Relaxed structures from a DFT study of the Ge vacancy at the Lomer edge dislocation in Ge (Fd-3m)

They can include metastable forms and reference structures, such as a clean host or a free molecule. Learned potentials proposed many of the starting structures, and made any amorphous part.

The defect in the dipole's cell (Ge559, charge -1, net moment 0.6 μB), relaxed in r2SCAN:
559
Lattice="19.962 -20.1924 -2.0262 19.9653 20.1924 1.9898 0 0 16.0607" pbc="T T T"
Ge 33.389 -0.582 -0.075
Ge 20.054 -18.029 -0.023
Ge 22.156 -16.58 -0.022
Ge 18.173 -16.545 -0.022
Ge 20.504 -12.258 -0.013
Ge 24.512 -12.258 -0.019
Ge 16.587 -12.225 -0.025
Ge 12.687 -12.136 -0.043
Ge 14.666 -10.776 -0.019
Ge 18.56 -10.801 -0.022
Ge 22.509 -10.808 -0.018
Ge 26.574 -10.837 -0.023
Ge 8.647 -6.785 -0.006
Ge 12.638 -6.779 -0.013
Ge 16.515 -6.613 -0.016
Ge 20.39 -6.491 -0.021
Ge 24.426 -6.444 -0.024
Ge 28.546 -6.316 -0.017
Ge 32.648 -6.295 -0.029
Ge 10.64 -5.48 -0.01
Ge 6.778 -5.271 -0.007
Ge 14.503 -5.269 -0.013
Ge 18.351 -5.057 -0.019
Ge 22.331 -5.031 -0.022
Ge 26.395 -4.951 -0.025
Ge 34.799 -4.931 -0.046
Ge 30.578 -4.788 -0.026
Ge 9.394 -1.311 -0.009
Ge 11.887 -1.311 -0.01
Ge 5.63 -0.817 -0.005
Ge 15.649 -0.819 -0.016
Ge 1.589 -0.723 -0.008
Ge 19.684 -0.742 -0.02
Ge 23.729 -0.688 -0.023
Ge 37.488 -0.693 -0.045
Ge 27.838 -0.551 -0.029
Ge 18.866 15.252 1.941
Ge 19.682 -19.428 1.99
Ge 22.343 -15.152 1.987
Ge 18.362 -15.134 1.99
Ge 20.4 -13.695 1.987
Ge 24.429 -13.731 1.983
Ge 16.523 -13.585 1.991
Ge 10.665 -9.468 1.996
Ge 14.66 -9.437 1.992
Ge 18.556 -9.407 1.99
Ge 22.507 -9.355 1.985
Ge 26.571 -9.339 1.986
Ge 30.608 -9.328 1.981
Ge 8.647 -8.13 1.998
Ge 12.658 -8.113 1.995
Ge 16.585 -7.987 1.991
Ge 20.484 -7.921 1.987
Ge 24.504 -7.908 1.984
Ge 28.576 -7.826 1.985
Ge 10.643 -4.177 1.998
Ge 6.867 -3.907 2
Ge 14.418 -3.906 1.994
Ge 18.169 -3.638 1.987
Ge 22.155 -3.594 1.984
Ge 26.273 -3.487 1.981
Ge 34.945 -3.485 1.972
Ge 30.614 -3.243 1.975
Ge 8.869 -2.602 1.998
Ge 12.415 -2.602 1.997
Ge 5.189 -2.218 2.003
Ge 16.095 -2.218 1.991
Ge 20.048 -2.151 1.988
Ge 24.072 -2.106 1.985
Ge 37.144 -2.097 1.972
Ge 28.247 -1.967 1.98
Ge 32.978 -1.957 1.961
Ge 8.275 1.974 2.001
Ge 13.015 1.975 1.994
Ge 4.106 2.118 2.004
Ge 17.186 2.118 1.99
Ge 21.208 2.162 1.986
Ge 25.163 2.223 1.983
Ge 36.065 2.216 1.961
Ge 28.845 2.6 1.973
Ge 32.393 2.592 1.972
Ge 10.645 3.245 1.998
Ge 6.304 3.501 2.001
Ge 14.987 3.501 1.995
Ge 19.103 3.608 1.991
Ge 23.089 3.647 1.988
Ge 26.844 3.909 1.982
Ge 34.394 3.899 1.968
Ge 30.622 4.17 1.975
Ge 8.625 7.835 2
Ge 12.674 7.838 1.996
Ge 16.753 7.934 1.992
Ge 20.762 7.933 1.987
Ge 24.664 7.99 1.982
Ge 28.604 8.094 1.975
Ge 10.646 9.345 1.998
Ge 14.683 9.36 1.993
Ge 18.752 9.388 1.989
Ge 22.69 9.416 1.984
Ge 26.599 9.424 1.981
Ge 30.635 9.394 1.964
Ge 24.719 13.598 1.981
Ge 16.812 13.774 1.986
Ge 20.814 13.767 1.964
Ge 22.881 15.159 1.978
Ge 20.055 -18.029 4.005
Ge 22.157 -16.58 3.994
Ge 18.174 -16.546 3.999
Ge 20.503 -12.259 3.988
Ge 24.509 -12.262 3.986
Ge 16.585 -12.225 4.008
Ge 12.686 -12.136 4.03
Ge 14.665 -10.775 4.004
Ge 18.559 -10.801 4.001
Ge 22.507 -10.809 3.987
Ge 26.57 -10.843 3.986
Ge 8.653 -6.788 4.004
Ge 12.641 -6.779 4.003
Ge 16.518 -6.613 3.999
Ge 20.393 -6.49 3.993
Ge 24.431 -6.443 3.991
Ge 28.56 -6.303 3.988
Ge 32.66 -6.299 3.985
Ge 10.644 -5.481 4.005
Ge 6.786 -5.274 4.006
Ge 14.506 -5.27 4.002
Ge 18.353 -5.057 3.995
Ge 22.335 -5.03 3.992
Ge 26.403 -4.948 3.989
Ge 34.815 -4.942 3.983
Ge 30.606 -4.768 3.986
Ge 9.396 -1.312 4.006
Ge 11.889 -1.312 4.005
Ge 5.634 -0.819 4.011
Ge 15.65 -0.819 3.998
Ge 1.599 -0.737 4.014
Ge 19.685 -0.742 3.995
Ge 23.729 -0.688 3.992
Ge 37.492 -0.683 3.982
Ge 27.839 -0.552 3.989
Ge 33.389 -0.559 3.984
Ge 7.864 0.557 4.009
Ge 13.422 0.558 4.001
Ge 3.757 0.699 4.012
Ge 17.528 0.698 3.998
Ge 21.572 0.753 3.994
Ge 25.61 0.826 3.992
Ge 35.617 0.828 3.98
Ge 29.372 1.317 3.986
Ge 31.866 1.316 3.987
Ge 10.649 4.783 4.005
Ge 6.44 4.963 4.008
Ge 14.857 4.966 4.002
Ge 18.92 5.045 3.998
Ge 22.899 5.066 3.995
Ge 26.747 5.271 3.991
Ge 34.482 5.26 3.983
Ge 30.617 5.469 3.987
Ge 8.595 6.314 4.006
Ge 12.699 6.317 4.004
Ge 16.829 6.466 4.001
Ge 20.861 6.505 3.997
Ge 24.735 6.621 3.995
Ge 28.62 6.771 3.99
Ge 32.617 6.764 3.983
Ge 18.749 10.844 3.996
Ge 22.677 10.823 3.984
Ge 26.59 10.766 3.99
Ge 14.684 10.866 4.001
Ge 24.664 12.222 3.989
Ge 16.75 12.298 3.994
Ge 20.745 12.316 3.978
Ge 12.666 12.377 4.002
Ge 19.091 16.611 3.999
Ge 23.073 16.567 3.994
Ge 21.196 18.057 3.99
Ge 19.676 -19.413 6.025
Ge 18.391 -15.107 5.989
Ge 22.363 -15.132 5.991
Ge 20.42 -13.678 5.992
Ge 24.442 -13.721 5.992
Ge 16.52 -13.605 6.016
Ge 10.652 -9.443 6.017
Ge 14.665 -9.433 6.011
Ge 18.563 -9.401 6.007
Ge 22.505 -9.362 5.998
Ge 26.57 -9.342 5.991
Ge 30.608 -9.329 5.992
Ge 8.635 -8.114 6.018
Ge 12.659 -8.11 6.012
Ge 16.589 -7.983 6.007
Ge 20.489 -7.918 6.001
Ge 24.502 -7.912 5.996
Ge 28.575 -7.828 5.989
Ge 10.642 -4.176 6.013
Ge 6.869 -3.908 6.014
Ge 14.418 -3.906 6.009
Ge 18.169 -3.638 6.002
Ge 22.155 -3.595 5.999
Ge 26.273 -3.487 5.997
Ge 34.945 -3.486 5.995
Ge 30.614 -3.243 5.998
Ge 8.869 -2.601 6.013
Ge 12.415 -2.602 6.013
Ge 5.191 -2.219 6.019
Ge 16.095 -2.218 6.006
Ge 20.048 -2.151 6.003
Ge 24.072 -2.107 6
Ge 37.143 -2.098 5.988
Ge 28.247 -1.967 5.998
Ge 32.979 -1.958 6.006
Ge 8.276 1.974 6.016
Ge 13.015 1.975 6.009
Ge 4.106 2.117 6.021
Ge 17.186 2.118 6.005
Ge 21.208 2.162 6.002
Ge 25.163 2.223 6
Ge 36.066 2.215 6.001
Ge 28.846 2.599 5.998
Ge 32.394 2.592 6.003
Ge 10.645 3.245 6.013
Ge 6.304 3.5 6.016
Ge 14.987 3.501 6.01
Ge 19.102 3.608 6.006
Ge 23.089 3.647 6.003
Ge 26.844 3.908 5.999
Ge 34.396 3.897 5.997
Ge 30.623 4.17 5.998
Ge 8.624 7.833 6.013
Ge 12.675 7.838 6.012
Ge 16.755 7.936 6.009
Ge 20.763 7.936 6.005
Ge 24.656 7.999 6.002
Ge 28.601 8.097 6.003
Ge 10.646 9.341 6.012
Ge 14.686 9.361 6.01
Ge 18.754 9.392 6.008
Ge 22.681 9.431 6.004
Ge 26.595 9.428 6.003
Ge 30.633 9.395 6.009
Ge 24.73 13.59 6
Ge 20.854 13.717 6.007
Ge 16.824 13.755 6.01
Ge 22.894 15.148 6.003
Ge 18.914 15.173 6.008
Ge 20.114 -17.964 8.01
Ge 22.197 -16.551 7.996
Ge 18.202 -16.52 7.978
Ge 20.506 -12.265 8.01
Ge 24.513 -12.26 8.004
Ge 16.598 -12.226 8.021
Ge 12.682 -12.12 8.023
Ge 10.664 -10.788 8.022
Ge 14.673 -10.778 8.017
Ge 18.566 -10.799 8.012
Ge 22.508 -10.811 8.006
Ge 26.575 -10.838 8.003
Ge 8.643 -6.778 8.024
Ge 12.638 -6.775 8.018
Ge 16.517 -6.611 8.015
Ge 20.392 -6.49 8.008
Ge 24.426 -6.446 8.003
Ge 28.546 -6.317 7.992
Ge 32.648 -6.294 7.999
Ge 10.639 -5.478 8.022
Ge 6.775 -5.265 8.026
Ge 14.505 -5.267 8.018
Ge 18.353 -5.056 8.011
Ge 22.332 -5.03 8.008
Ge 26.395 -4.953 8.003
Ge 34.799 -4.931 8.013
Ge 30.578 -4.79 7.998
Ge 9.394 -1.311 8.021
Ge 11.888 -1.311 8.02
Ge 5.631 -0.818 8.027
Ge 15.649 -0.819 8.013
Ge 1.59 -0.724 8.037
Ge 19.684 -0.742 8.01
Ge 23.729 -0.688 8.007
Ge 37.489 -0.698 8.008
Ge 27.839 -0.551 8.006
Ge 33.389 -0.583 8.042
Ge 7.863 0.557 8.025
Ge 13.421 0.557 8.017
Ge 3.757 0.702 8.03
Ge 17.527 0.698 8.012
Ge 21.572 0.752 8.009
Ge 25.612 0.823 8.007
Ge 35.627 0.835 8.03
Ge 29.384 1.31 8.005
Ge 31.879 1.302 8.012
Ge 10.651 4.782 8.021
Ge 6.445 4.964 8.023
Ge 14.859 4.966 8.017
Ge 18.922 5.044 8.013
Ge 22.903 5.065 8.011
Ge 26.754 5.269 8.008
Ge 30.632 5.455 8.017
Ge 8.599 6.314 8.021
Ge 12.7 6.317 8.019
Ge 16.83 6.465 8.017
Ge 20.864 6.505 8.014
Ge 24.74 6.619 8.009
Ge 32.666 6.699 8.034
Ge 28.633 6.762 8.012
Ge 18.748 10.844 8.02
Ge 22.675 10.824 8.023
Ge 26.586 10.771 8.011
Ge 14.683 10.866 8.02
Ge 24.66 12.225 8.014
Ge 16.749 12.298 8.025
Ge 20.743 12.316 8.035
Ge 12.666 12.377 8.021
Ge 19.092 16.611 8.019
Ge 23.074 16.567 8.015
Ge 21.197 18.056 8.017
Ge 34.531 5.151 8.075
Ge 19.629 -19.304 10.021
Ge 18.397 -15.141 10.021
Ge 22.365 -15.134 10.017
Ge 20.413 -13.69 10.018
Ge 24.443 -13.721 10.014
Ge 16.541 -13.61 10.021
Ge 10.653 -9.443 10.027
Ge 14.666 -9.432 10.022
Ge 18.564 -9.403 10.02
Ge 22.506 -9.361 10.014
Ge 26.573 -9.338 10.011
Ge 30.607 -9.326 10.009
Ge 8.636 -8.114 10.031
Ge 12.66 -8.109 10.025
Ge 16.591 -7.984 10.022
Ge 20.489 -7.918 10.017
Ge 24.502 -7.912 10.013
Ge 28.577 -7.822 10.01
Ge 10.635 -4.174 10.029
Ge 6.854 -3.899 10.033
Ge 14.413 -3.904 10.025
Ge 18.165 -3.637 10.017
Ge 22.148 -3.595 10.014
Ge 26.259 -3.49 10.01
Ge 34.893 -3.441 10.005
Ge 30.576 -3.254 9.985
Ge 8.861 -2.598 10.029
Ge 12.409 -2.6 10.03
Ge 5.172 -2.211 10.037
Ge 16.092 -2.217 10.021
Ge 20.044 -2.151 10.019
Ge 24.064 -2.109 10.015
Ge 28.229 -1.978 10.011
Ge 8.281 1.974 10.032
Ge 13.017 1.975 10.024
Ge 4.121 2.123 10.036
Ge 17.188 2.118 10.02
Ge 21.214 2.162 10.017
Ge 25.174 2.222 10.015
Ge 28.868 2.594 10.019
Ge 10.648 3.245 10.029
Ge 6.314 3.502 10.032
Ge 14.989 3.501 10.025
Ge 19.106 3.607 10.021
Ge 23.097 3.644 10.018
Ge 26.862 3.901 10.014
Ge 30.669 4.142 10.02
Ge 8.626 7.835 10.028
Ge 12.674 7.838 10.027
Ge 16.753 7.934 10.025
Ge 20.762 7.933 10.022
Ge 24.663 7.99 10.018
Ge 28.603 8.098 10.015
Ge 10.646 9.345 10.028
Ge 14.683 9.36 10.028
Ge 18.752 9.389 10.027
Ge 22.689 9.416 10.023
Ge 26.597 9.426 10.017
Ge 24.718 13.6 10.022
Ge 16.812 13.774 10.034
Ge 22.88 15.161 10.03
Ge 32.874 -1.978 10.066
Ge 32.42 2.533 10.057
Ge 34.513 3.706 10.097
Ge 20.815 13.767 10.051
Ge 18.866 15.253 10.074
Ge 37.004 -1.883 10.151
Ge 36.279 2.023 10.155
Ge 20.113 -17.96 12.032
Ge 22.197 -16.549 12.038
Ge 20.506 -12.264 12.026
Ge 24.513 -12.259 12.023
Ge 16.598 -12.227 12.023
Ge 12.681 -12.12 12.024
Ge 10.664 -10.788 12.032
Ge 14.673 -10.778 12.027
Ge 18.566 -10.8 12.027
Ge 22.508 -10.811 12.023
Ge 26.574 -10.838 12.021
Ge 8.643 -6.778 12.037
Ge 12.638 -6.775 12.032
Ge 16.516 -6.611 12.029
Ge 20.392 -6.49 12.023
Ge 24.426 -6.446 12.02
Ge 28.553 -6.306 12.018
Ge 32.646 -6.284 12.015
Ge 10.639 -5.478 12.036
Ge 6.776 -5.266 12.039
Ge 14.505 -5.268 12.032
Ge 18.352 -5.056 12.026
Ge 22.331 -5.03 12.023
Ge 26.394 -4.952 12.019
Ge 34.787 -4.91 12.014
Ge 30.58 -4.764 12.016
Ge 9.385 -1.309 12.037
Ge 11.881 -1.308 12.036
Ge 5.606 -0.808 12.043
Ge 15.647 -0.819 12.029
Ge 1.515 -0.681 12.045
Ge 19.682 -0.742 12.026
Ge 23.725 -0.69 12.023
Ge 27.831 -0.558 12.018
Ge 33.551 -0.624 12.014
Ge 37.069 0.133 12.009
Ge 7.852 0.56 12.04
Ge 13.419 0.557 12.032
Ge 3.723 0.713 12.044
Ge 17.526 0.698 12.028
Ge 21.57 0.751 12.024
Ge 25.61 0.819 12.022
Ge 31.895 1.157 12.017
Ge 29.394 1.284 12.015
Ge 10.652 4.783 12.036
Ge 6.448 4.966 12.039
Ge 14.858 4.965 12.033
Ge 18.922 5.043 12.028
Ge 22.904 5.063 12.025
Ge 34.516 5.201 12.013
Ge 26.756 5.265 12.02
Ge 30.631 5.458 12.016
Ge 8.6 6.317 12.037
Ge 12.7 6.318 12.035
Ge 16.83 6.464 12.032
Ge 20.864 6.501 12.028
Ge 24.743 6.614 12.024
Ge 32.648 6.726 12.013
Ge 28.632 6.761 12.02
Ge 18.743 10.847 12.034
Ge 22.678 10.819 12.028
Ge 26.588 10.77 12.023
Ge 14.679 10.869 12.034
Ge 24.661 12.222 12.026
Ge 16.742 12.303 12.039
Ge 20.747 12.307 12.036
Ge 12.661 12.384 12.037
Ge 23.045 16.586 12.037
Ge 21.159 18.08 12.042
Ge 18.198 -16.521 12.061
Ge 18.98 16.751 12.096
Ge 36.998 -1.88 13.872
Ge 36.274 2.024 13.863
Ge 34.509 3.709 13.929
Ge 19.675 -19.411 14.015
Ge 22.364 -15.13 14.045
Ge 20.42 -13.678 14.043
Ge 24.444 -13.719 14.036
Ge 16.519 -13.605 14.026
Ge 10.652 -9.443 14.037
Ge 14.665 -9.433 14.034
Ge 18.562 -9.402 14.033
Ge 22.505 -9.361 14.031
Ge 26.573 -9.337 14.029
Ge 30.607 -9.325 14.025
Ge 8.636 -8.114 14.044
Ge 12.66 -8.11 14.039
Ge 16.589 -7.984 14.036
Ge 20.489 -7.918 14.033
Ge 24.502 -7.911 14.029
Ge 28.577 -7.821 14.026
Ge 10.634 -4.175 14.044
Ge 6.855 -3.902 14.047
Ge 14.412 -3.905 14.04
Ge 18.164 -3.638 14.033
Ge 22.147 -3.596 14.03
Ge 26.259 -3.489 14.027
Ge 34.89 -3.441 14.024
Ge 30.574 -3.254 14.048
Ge 8.86 -2.599 14.045
Ge 12.408 -2.602 14.043
Ge 5.173 -2.213 14.048
Ge 16.091 -2.218 14.037
Ge 20.043 -2.152 14.034
Ge 24.064 -2.109 14.031
Ge 28.228 -1.977 14.028
Ge 32.872 -1.977 13.962
Ge 8.281 1.975 14.047
Ge 13.017 1.976 14.04
Ge 17.188 2.118 14.035
Ge 21.213 2.161 14.031
Ge 25.174 2.221 14.027
Ge 32.419 2.532 13.978
Ge 28.868 2.592 14.011
Ge 10.648 3.245 14.043
Ge 6.315 3.503 14.047
Ge 14.989 3.501 14.04
Ge 19.106 3.606 14.036
Ge 23.097 3.644 14.033
Ge 26.863 3.9 14.026
Ge 30.667 4.141 14.012
Ge 8.626 7.835 14.045
Ge 12.674 7.839 14.042
Ge 16.752 7.934 14.039
Ge 20.762 7.933 14.034
Ge 24.663 7.99 14.029
Ge 28.604 8.097 14.024
Ge 10.646 9.346 14.043
Ge 14.682 9.361 14.041
Ge 18.751 9.388 14.038
Ge 22.688 9.416 14.033
Ge 26.597 9.425 14.029
Ge 24.72 13.598 14.032
Ge 16.8 13.785 14.04
Ge 20.824 13.751 14.038
Ge 18.879 15.225 14.039
Ge 22.88 15.155 14.035
Ge 18.392 -15.106 14.052
Ge 4.121 2.125 14.05
Ge 13.421 0.557 16.047
Ge 17.528 0.698 16.043
Ge 21.572 0.752 16.04
Ge 25.612 0.824 16.038
Ge 35.625 0.84 15.989
Ge 29.383 1.311 16.027
Ge 31.878 1.302 16.024
Ge 14.858 4.966 16.047
Ge 18.921 5.043 16.043
Ge 22.903 5.064 16.038
Ge 34.529 5.151 15.952
Ge 26.756 5.266 16.03
Ge 30.633 5.453 16.016
Ge 12.699 6.317 16.049
Ge 16.829 6.464 16.046
Ge 20.863 6.502 16.042
Ge 24.743 6.615 16.036
Ge 32.664 6.7 15.993
Ge 28.634 6.76 16.027
Ge 18.743 10.847 16.043
Ge 22.678 10.818 16.038
Ge 26.588 10.769 16.035
Ge 14.679 10.869 16.048
Ge 24.661 12.221 16.037
Ge 16.742 12.303 16.04
Ge 20.747 12.307 16.037
Ge 12.662 12.384 16.046
Ge 23.043 16.586 16.034
Ge 18.975 16.754 15.984
Ge 21.158 18.08 16.027
Ge 7.863 0.558 16.054
Ge 3.756 0.703 16.055
Ge 10.651 4.783 16.051
Ge 6.446 4.966 16.056
Ge 8.599 6.316 16.053
